Relaxed structures from a DFT study of F on O's site next to interstitial F in InGaZnO4 (P2/m); Ga and Zn ordered in rows, on the O site with 2 Ga and 2 Zn at a mean 1.99 Å

They can include metastable forms, forms that only their symmetry keeps from distorting, and reference structures, such as a clean host or a free molecule. Many lattices were held, and may come from another functional. Learned potentials proposed many of the starting structures, and made any amorphous part.

A supercell with the defect (2 F, 24 Ga, 24 In, 95 O and 24 Zn atoms, charge +1, net moment 1 μB), relaxed in HSE06:
169
Lattice="-6.6269 -7.6318 8.5523 -6.6422 7.5823 -8.6074 -3.3892 -9.5682 -8.6349" pbc="T T T"
O -9.706 -2.102 -14.984
O -13.355 -5.8 -12.81
O -6.686 -5.772 -12.771
O -9.984 -5.771 -12.67
O -8.304 -2.957 -12.736
O -11.634 -2.933 -12.713
O -8.335 2.841 -12.664
In -11.673 -4.84 -11.686
In -10.004 -1.976 -11.691
In -8.344 0.902 -11.707
In -8.347 -4.841 -11.624
In -6.683 -1.958 -11.621
O -11.701 -6.752 -10.687
O -8.388 -1.002 -10.69
O -10.014 -3.874 -10.555
O -6.708 -3.882 -10.613
O -8.339 -6.756 -10.535
Zn -5.057 -6.797 -8.677
Zn -11.685 -6.749 -8.702
Zn -8.359 -0.975 -8.703
Ga -15 -6.778 -8.606
Ga -8.39 -6.749 -8.605
Ga -10.031 -3.873 -8.616
Zn -6.731 -3.824 -8.637
Ga -5.032 -0.974 -8.596
Ga -6.683 1.869 -8.607
Ga -8.327 4.712 -8.559
O -13.388 -7.758 -8.422
O -8.419 -4.858 -8.406
O -4.989 -4.794 -8.446
O -10.058 -1.989 -8.434
O -6.709 3.749 -8.383
O -6.801 -7.794 -8.314
O -9.98 -7.68 -8.305
O -11.624 -4.807 -8.317
O -6.643 -1.874 -8.313
O -8.28 0.952 -8.294
O -5.073 -6.194 -6.632
O -13.317 -9.659 -6.491
O -15.02 -6.782 -6.48
O -8.438 -6.711 -6.462
O -10.057 -3.87 -6.467
O -3.416 -3.788 -6.468
O -11.69 -1.032 -6.471
O -10.005 -9.564 -6.359
O -11.612 -6.697 -6.367
O -13.263 -3.844 -6.36
O -6.641 -3.713 -6.368
O -5.053 -0.99 -6.433
O -6.701 1.851 -6.435
O -8.344 4.679 -6.416
O -8.291 -0.928 -6.334
O -9.925 1.891 -6.325
O -4.873 4.708 -6.294
F -6.935 -9.765 -6.168
F -5.056 -8.489 -6.237
Ga -3.281 -7.795 -6.175
Ga -10.016 -7.674 -6.158
Ga -11.65 -4.814 -6.173
Ga -14.819 -10.655 -6.102
Ga -8.535 -10.653 -6.101
Zn -4.859 -10.546 -6.077
Zn -13.309 -7.714 -6.103
Zn -6.694 -7.442 -6.095
Zn -8.353 -4.764 -6.071
Zn -9.994 -1.937 -6.06
Ga -6.681 -1.849 -6.131
Ga -8.303 0.947 -6.128
Zn -4.994 0.95 -6.057
Zn -11.67 -10.585 -6.043
Zn -3.325 -1.86 -6.042
Zn -6.622 3.771 -6.021
Ga -5.025 -4.517 -5.939
O -3.38 -7.629 -4.252
O -8.424 -10.585 -4.188
O -10.001 -7.69 -4.227
O -11.647 -4.826 -4.236
O -13.274 -1.968 -4.214
O -6.66 -1.934 -4.19
O -8.294 0.931 -4.189
O -10.005 -13.403 -4.054
O -11.644 -10.551 -4.064
O -13.294 -7.688 -4.116
O -6.651 -7.603 -4.13
O -8.278 -4.776 -4.096
O -5.015 -4.743 -4.105
O -9.951 -1.929 -4.081
O -3.316 -1.927 -4.057
O -11.605 0.907 -4.052
O -4.969 0.949 -4.067
In -6.685 -9.569 -3.157
In -10.011 -9.58 -3.065
In -11.653 -6.72 -3.121
In -8.333 -6.706 -3.115
In -13.293 -3.871 -3.11
In -9.978 -3.859 -3.118
In -8.304 -0.98 -3.076
In -5 -0.979 -3.104
In -9.952 1.865 -3.066
In -3.316 1.887 -3.097
In -11.667 -12.46 -3.045
In -8.358 -12.454 -3.044
In -5.015 -6.709 -3.04
In -6.68 -3.827 -2.989
In -3.326 -3.809 -2.976
In -11.612 -1.01 -3.034
In -6.637 1.877 -3.048
O -11.713 -14.414 -2.082
O -6.706 -11.469 -2.1
O -8.33 -8.63 -2.127
O -9.999 -5.78 -2.119
O -3.367 -5.758 -2.064
O -11.646 -2.955 -2.107
O -6.643 -0.044 -2.06
O -11.649 -8.609 -1.981
O -5.027 -8.617 -1.986
O -13.306 -5.771 -1.998
O -6.671 -5.762 -1.958
O -8.331 -2.892 -1.959
O -5.016 -2.858 -2.03
O -9.921 -0.024 -1.972
O -3.32 -0.026 -1.981
O -8.359 -14.354 -1.936
O -10 -11.485 -1.936
O -1.668 -2.84 -1.896
Zn -6.679 -11.465 -0.113
Zn -8.311 -8.612 -0.141
Zn -9.964 -5.772 -0.14
Zn -3.348 -5.735 -0.07
Zn -11.592 -2.948 -0.122
Zn -13.21 -0.118 -0.056
Zn -6.626 -0.043 -0.079
Ga -3.344 -0.046 -0.123
Ga -9.978 -11.463 -0.004
Ga -5.029 -8.611 -0.028
Ga -6.669 -5.766 -0.012
Ga -8.314 -2.915 -0.015
Zn -4.997 -2.885 -0.046
Ga -9.929 -0.07 -0.03
O -10.041 -9.573 0.143
O -8.393 -12.466 0.197
O -11.691 -6.726 0.16
O -5.058 -6.734 0.158
O -6.708 -3.886 0.155
O -11.485 -1.031 0.168
O -8.322 -1.044 0.172
O -9.961 -15.306 0.329
O -6.623 -9.533 0.281
O -8.269 -6.689 0.286
O -9.891 -3.859 0.296
O -3.285 -3.795 0.324
O -1.773 -0.969 0.329
O -4.892 -0.934 0.397
O -6.676 -5.787 2.137
O -8.316 -2.936 2.162
O -8.233 -8.572 2.258
O -9.88 -5.742 2.279
O -4.963 -2.911 2.272
Ga -6.631 -9.551 2.448
Ga -8.271 -6.704 2.441
Zn -8.345 -12.419 2.511
Ga -9.9 -3.877 2.462
Ga -3.306 -3.818 2.496
Zn -4.98 -6.698 2.572
Zn -6.659 -3.893 2.604
O -8.274 -6.7 4.389
In -8.277 -8.606 5.467
In -6.628 -5.755 5.565
O -6.672 -7.673 6.558
